Relaxed structures: I4/mmm TiAl3(112) on P6/mmm HfB2(11-20)

2 cells of TiAl3(112) on 3 of HfB2(11-20), with [1-10] along [1-100]; the film is strained by +3.1% and +0.6% in the plane and −0.4% along its normal. The learned potential PET-MAD placed the film on the substrate, for up to three pairs of terminations. DFT then relaxed up to 6 Å on each side of the interface, with the rest of the substrate held and the rest of the film rigid, and the same atoms of each slab alone.

The interface (36 Al, 48 B, 24 Hf and 12 Ti atoms), relaxed in r2SCAN+rVV10:
120
Lattice="0 5.4261 0 -10.4261 0 0 0 0 38.4" pbc="T T F"
Hf -6.95 2.712 6.98
Hf -3.475 2.712 6.98
Hf 0 2.712 6.98
B -8.689 0.867 7.06
B -5.214 0.867 7.06
B -1.738 0.867 7.06
B -8.687 4.552 7.057
B -5.211 4.552 7.057
B -1.736 4.552 7.057
Hf -10.425 -0.001 8.56
Hf -6.949 -0.001 8.56
Hf -3.474 -0.001 8.56
B -8.688 1.81 8.568
B -5.213 1.81 8.568
B -1.738 1.81 8.568
B -8.687 3.615 8.57
B -5.212 3.615 8.57
B -1.736 3.615 8.57
B -8.688 0.905 10.148
B -5.212 0.905 10.148
B -1.737 0.905 10.148
Hf -6.951 2.714 10.127
Hf -3.476 2.714 10.127
Hf 0 2.714 10.127
B -8.687 4.521 10.147
B -5.212 4.521 10.147
B -1.736 4.521 10.147
Hf -6.951 0 11.703
Hf -3.475 0 11.703
Hf 0 0 11.703
B -8.688 1.809 11.703
B -5.213 1.809 11.703
B -1.738 1.809 11.703
B -8.688 3.617 11.703
B -5.213 3.617 11.703
B -1.738 3.617 11.703
B -8.693 0.904 13.272
B -5.212 0.905 13.264
B -1.736 0.905 13.272
Hf -6.953 2.713 13.261
Hf -3.474 2.713 13.261
Hf -0.002 2.713 13.278
B -8.693 4.521 13.272
B -5.212 4.521 13.264
B -1.736 4.521 13.272
Hf -6.959 -0.001 14.829
Hf -3.47 0 14.822
B -8.695 1.81 14.844
B -5.208 1.808 14.817
B -1.738 1.809 14.845
B -8.695 3.615 14.844
B -5.208 3.617 14.817
B -1.738 3.616 14.845
Hf -0.004 5.426 14.841
B -8.7 0.897 16.431
B -5.203 0.908 16.38
B -1.753 0.895 16.427
Hf -6.968 2.712 16.43
Hf -3.462 2.712 16.436
B -8.701 4.527 16.431
B -5.203 4.517 16.381
B -1.753 4.53 16.427
Hf -10.422 2.712 16.459
B -5.208 1.838 17.848
B -5.208 3.587 17.85
Hf -6.901 5.426 17.873
B -8.683 1.825 17.983
B -1.731 1.834 17.954
B -8.683 3.599 17.983
B -1.731 3.591 17.954
Hf -3.54 5.426 17.971
Hf -0.037 5.425 17.95
Ti -10.3 2.71 19.644
Ti -5.035 2.7 19.926
Al -7.835 1.347 20.134
Al -2.282 1.38 20.092
Al -2.284 4.036 20.091
Al -7.838 4.068 20.131
Al -5.419 5.413 20.199
Al -10.287 5.422 20.581
Ti -3.53 5.42 22.202
Al -8.829 2.705 22.315
Al -3.585 2.706 22.326
Al -6.173 1.366 22.382
Al -6.175 4.042 22.381
Al -0.962 4.033 22.448
Al -0.962 1.378 22.451
Ti -8.688 5.418 22.502
Al -9.85 1.342 24.638
Al -4.637 1.342 24.638
Ti -7.246 2.705 24.636
Ti -2.033 2.705 24.636
Al -9.85 4.07 24.637
Al -4.637 4.07 24.637
Al -7.25 5.419 24.634
Al -2.037 5.419 24.634
Al -8.365 1.357 26.909
Al -3.152 1.357 26.909
Al -5.764 2.706 26.906
Al -0.551 2.706 26.906
Al -8.365 4.055 26.91
Al -3.152 4.055 26.91
Ti -5.761 5.418 26.908
Ti -0.547 5.418 26.908
Al -9.51 5.42 29.131
Al -4.297 5.42 29.131
Al -6.878 1.342 29.174
Al -1.665 1.342 29.174
Ti -9.467 2.706 29.231
Ti -4.254 2.706 29.231
Al -6.877 4.074 29.174
Al -1.664 4.074 29.174
Al -5.361 1.311 31.431
Al -0.148 1.311 31.431
Al -5.361 4.103 31.432
Al -0.148 4.103 31.432
Ti -8.047 5.419 31.366
Ti -2.834 5.419 31.366
Al -7.787 2.707 31.481
Al -2.574 2.707 31.481

The strained slab of I4/mmm TiAl3(112) alone (36 Al and 12 Ti atoms), relaxed in r2SCAN+rVV10:
48
Lattice="0 5.4261 0 -10.4261 0 0 0 0 25.6" pbc="T T F"
Al -5.268 5.413 7.047
Al -0.055 5.413 7.047
Al -7.678 1.395 7.125
Al -2.465 1.395 7.125
Al -7.677 4.004 7.125
Al -2.464 4.004 7.125
Ti -10.236 2.7 7.218
Ti -5.024 2.7 7.218
Ti -8.801 5.412 9.318
Ti -3.588 5.412 9.318
Al -6.175 1.356 9.396
Al -0.962 1.356 9.396
Al -8.759 2.699 9.43
Al -3.546 2.699 9.43
Al -6.175 4.042 9.396
Al -0.962 4.042 9.396
Al -9.897 1.335 11.662
Al -4.684 1.335 11.662
Ti -7.292 2.697 11.66
Ti -2.079 2.697 11.66
Al -9.896 4.063 11.662
Al -4.683 4.063 11.662
Al -7.296 5.411 11.658
Al -2.083 5.411 11.658
Al -8.411 1.35 13.934
Al -3.198 1.35 13.934
Al -5.811 2.698 13.93
Al -0.598 2.698 13.93
Al -8.411 4.048 13.934
Al -3.198 4.048 13.934
Ti -5.807 5.411 13.932
Ti -0.594 5.411 13.932
Al -6.924 1.335 16.198
Al -1.711 1.335 16.198
Al -6.924 4.066 16.199
Al -1.711 4.066 16.199
Al -9.556 5.413 16.156
Al -4.343 5.413 16.156
Ti -9.513 2.699 16.255
Ti -4.3 2.699 16.255
Ti -8.093 5.412 18.39
Ti -2.88 5.412 18.39
Al -5.408 1.303 18.456
Al -0.194 1.303 18.456
Al -7.834 2.699 18.505
Al -2.62 2.699 18.505
Al -5.407 4.095 18.457
Al -0.194 4.095 18.457
